Relaxed structures: PbCdBr2I2

One point defect at a time was put into PbCdBr2I2: Br-on-I antisite; Pb vacancy; Cu interstitial. The perfect cell has 36 atoms. Its lattice was held, and the atoms relaxed.

A neutral Br-on-I antisite in PbCdBr2I2 (C2/m), 36-atom cell, relaxed in r2SCAN+D3(BJ):
36
Lattice="4.092 6.4503 6.5431 -4.092 6.4503 -6.5431 -11.0899 6.4503 6.886" pbc="T T T"
Cd -5.852 8.57 -3.188
Br -8.313 8.547 -1.809
Br -4.915 6.45 -1.549
I -4.785 10.72 -1.405
Pb -0.012 4.295 0.011
Pb -0.012 8.605 0.011
Pb -7.444 6.45 0.187
Pb -7.605 10.751 0.174
I -2.835 12.901 1.545
I -2.836 4.309 1.557
I -2.836 8.592 1.557
I -10.425 10.752 1.754
Br 0.722 2.134 2.037
Br 0.744 6.45 2.011
Br 0.722 10.767 2.037
Br -6.821 8.652 2.208
Br -6.863 12.901 2.172
Cd -1.754 6.45 3.35
Cd -1.76 10.781 3.355
Cd -9.324 8.603 3.53
Cd -9.359 12.901 3.546
Br -4.242 6.45 4.696
Br -4.221 10.804 4.735
Br -11.819 8.591 4.868
Br -11.857 12.901 4.907
Br -11.819 17.21 4.868
I -0.693 8.631 5.138
I -8.256 6.45 5.32
I -8.27 10.759 5.328
I -8.27 15.042 5.328
Pb -3.513 8.599 6.717
Pb -11.084 6.45 6.886
I -6.219 12.901 8.234
I -6.333 8.599 8.297
Br -2.729 10.699 8.751
Cd -5.231 10.748 10.073

A neutral Br-on-I antisite in PbCdBr2I2 (C2/m), 36-atom cell, relaxed in rVV10:
36
Lattice="3.9565 6.5196 6.4942 -3.9565 6.5196 -6.4942 -11.0683 6.5196 7.0507" pbc="T T T"
Cd -5.743 8.667 -3.107
Br -8.26 8.646 -1.732
Br -4.781 6.52 -1.421
I -4.659 10.839 -1.305
Pb -0.009 4.343 0.012
Pb -0.009 8.696 0.012
Pb -7.363 6.52 0.292
Pb -7.527 10.868 0.279
I -2.88 4.364 1.551
I -2.88 8.675 1.551
I -2.877 13.039 1.561
I -10.396 10.866 1.863
Br 0.785 6.52 2.035
Br 0.749 2.157 2.066
Br 0.749 10.882 2.066
Br -6.714 8.739 2.336
Br -6.757 13.039 2.304
Cd -1.778 6.52 3.373
Cd -1.786 10.892 3.387
Cd -9.277 8.693 3.664
Cd -9.318 13.039 3.681
Br -4.328 6.52 4.731
Br -4.304 10.913 4.763
Br -11.83 8.685 5.012
Br -11.83 17.394 5.012
Br -11.874 13.039 5.051
I -0.702 8.72 5.189
I -8.191 6.52 5.481
I -8.201 10.874 5.481
I -8.201 15.204 5.481
Pb -3.57 8.69 6.774
Pb -11.063 6.52 7.051
I -6.328 13.039 8.299
I -6.439 8.693 8.358
Br -2.758 10.82 8.83
Cd -5.321 10.866 10.158

A neutral Pb vacancy in PbCdBr2I2 (C2/m), 36-atom cell, spin-polarized, relaxed in r2SCAN+D3(BJ):
{"group": "C2/m", "cell": {"a": 15.435, "b": 12.901, "c": 15.143, "beta": 120.45}, "sites": [["Br", "4i", 0.1135, 0.5, 0.9689], ["Br", "4i", 0.1184, 0.5, 0.4604], ["Br", "8j", 0.1166, 0.1683, 0.4649], ["Br", "8j", 0.1186, 0.1693, 0.9689], ["Cd", "4i", 0.0023, 0.5, 0.7551], ["Cd", "8j", 0.0012, 0.1615, 0.2411], ["I", "4i", 0.1321, 0, 0.2437], ["I", "4i", 0.1341, 0, 0.7477], ["I", "8j", 0.1303, 0.332, 0.7474], ["I", "8j", 0.136, 0.3342, 0.2418], ["Pb", "2c", 0, 0, 0.5], ["Pb", "4g", 0, 0.3169, 0], ["Pb", "4h", 0, 0.3339, 0.5]]}

A neutral Pb vacancy in PbCdBr2I2 (C2/m), 36-atom cell, spin-polarized, relaxed in rVV10 (doubtful):
{"group": "C2/m", "cell": {"a": 15.209, "b": 13.039, "c": 15.035, "beta": 119.23}, "sites": [["Br", "4i", 0.1507, 0.5, 0.0299], ["Br", "4i", 0.1574, 0, 0.5349], ["Br", "8j", 0.153, 0.1646, 0.0294], ["Br", "8j", 0.1567, 0.3331, 0.5358], ["Cd", "4i", 0.2473, 0.5, 0.2444], ["Cd", "8j", 0.2399, 0.1626, 0.239], ["I", "4i", 0.1051, 0, 0.242], ["I", "4i", 0.1096, 0.5, 0.7501], ["I", "8j", 0.1072, 0.3342, 0.2487], ["I", "8j", 0.1116, 0.1672, 0.75], ["Pb", "2d", 0, 0.5, 0.5], ["Pb", "4g", 0, 0.3185, 0], ["Pb", "4h", 0, 0.167, 0.5]]}

A neutral Cu interstitial in PbCdBr2I2 (C2/m), 36-atom cell, relaxed in r2SCAN+D3(BJ):
37
Lattice="4.092 6.4503 6.5431 -4.092 6.4503 -6.5431 -11.0899 6.4503 6.886" pbc="T T T"
Cd -5.881 8.6 -3.142
Br -8.408 8.6 -1.856
I -4.854 6.493 -1.274
I -4.854 10.707 -1.274
Pb -0.009 4.338 0.051
Pb -0.009 12.863 0.051
Pb -7.702 10.734 0.178
Pb 0.177 8.6 0.452
I -2.819 4.31 1.606
I -2.819 12.89 1.606
I -2.764 8.6 1.657
I -10.516 10.722 1.806
Br 0.687 2.15 2.019
Br -6.734 12.902 2.074
Br -6.907 8.6 2.182
Br 0.768 6.274 2.264
Br 0.768 10.927 2.264
Cd -1.79 6.419 3.475
Cd -1.79 10.781 3.475
Cd -9.156 12.76 3.5
Cd -9.381 8.6 3.581
Cu -10.413 15.051 4.162
Br -4.313 6.443 4.706
Br -4.313 10.758 4.706
Br -11.865 8.6 4.979
Br -11.915 13.176 5.15
Br -11.915 16.925 5.15
I -0.749 8.6 5.26
I -8.243 6.505 5.404
I -8.243 10.696 5.404
I -8.178 15.051 5.544
Pb -3.602 8.6 6.732
Pb -3.61 12.917 6.721
I -6.546 8.6 8.158
I -6.424 12.929 8.349
Br -2.642 10.749 8.617
Cd -5.064 10.89 10.043

A neutral Cu interstitial in PbCdBr2I2 (C2/m), 36-atom cell, relaxed in rVV10:
37
Lattice="3.9565 6.5196 6.4942 -3.9565 6.5196 -6.4942 -11.0683 6.5196 7.0507" pbc="T T T"
Cd -5.767 8.693 -3.064
Br -8.351 8.693 -1.754
I -4.721 6.56 -1.174
I -4.721 10.825 -1.174
Pb -0.018 4.387 0.036
Pb -0.018 12.998 0.036
Pb -7.605 10.851 0.297
Pb 0.14 8.693 0.455
I -2.861 4.358 1.615
I -2.861 13.028 1.615
I -2.842 8.693 1.683
I -10.474 10.847 1.909
Br 0.715 2.173 2.033
Br -6.612 13.047 2.217
Br 0.793 6.345 2.276
Br -6.793 8.693 2.332
Br 0.793 11.041 2.276
Cd -1.821 6.488 3.507
Cd -1.821 10.897 3.507
Cd -9.098 12.905 3.63
Cd -9.337 8.693 3.709
Cu -10.4 15.212 4.302
Br -4.395 6.509 4.757
Br -4.395 10.876 4.757
Br -11.877 8.693 5.1
I -0.741 8.693 5.303
Br -11.952 13.301 5.289
Br -11.952 17.123 5.289
I -8.185 6.566 5.558
I -8.185 10.82 5.558
I -8.134 15.212 5.721
Pb -3.632 8.693 6.796
Pb -3.648 13.054 6.792
I -6.626 8.693 8.208
I -6.518 13.058 8.403
Br -2.655 10.858 8.711
Cd -5.141 11 10.124
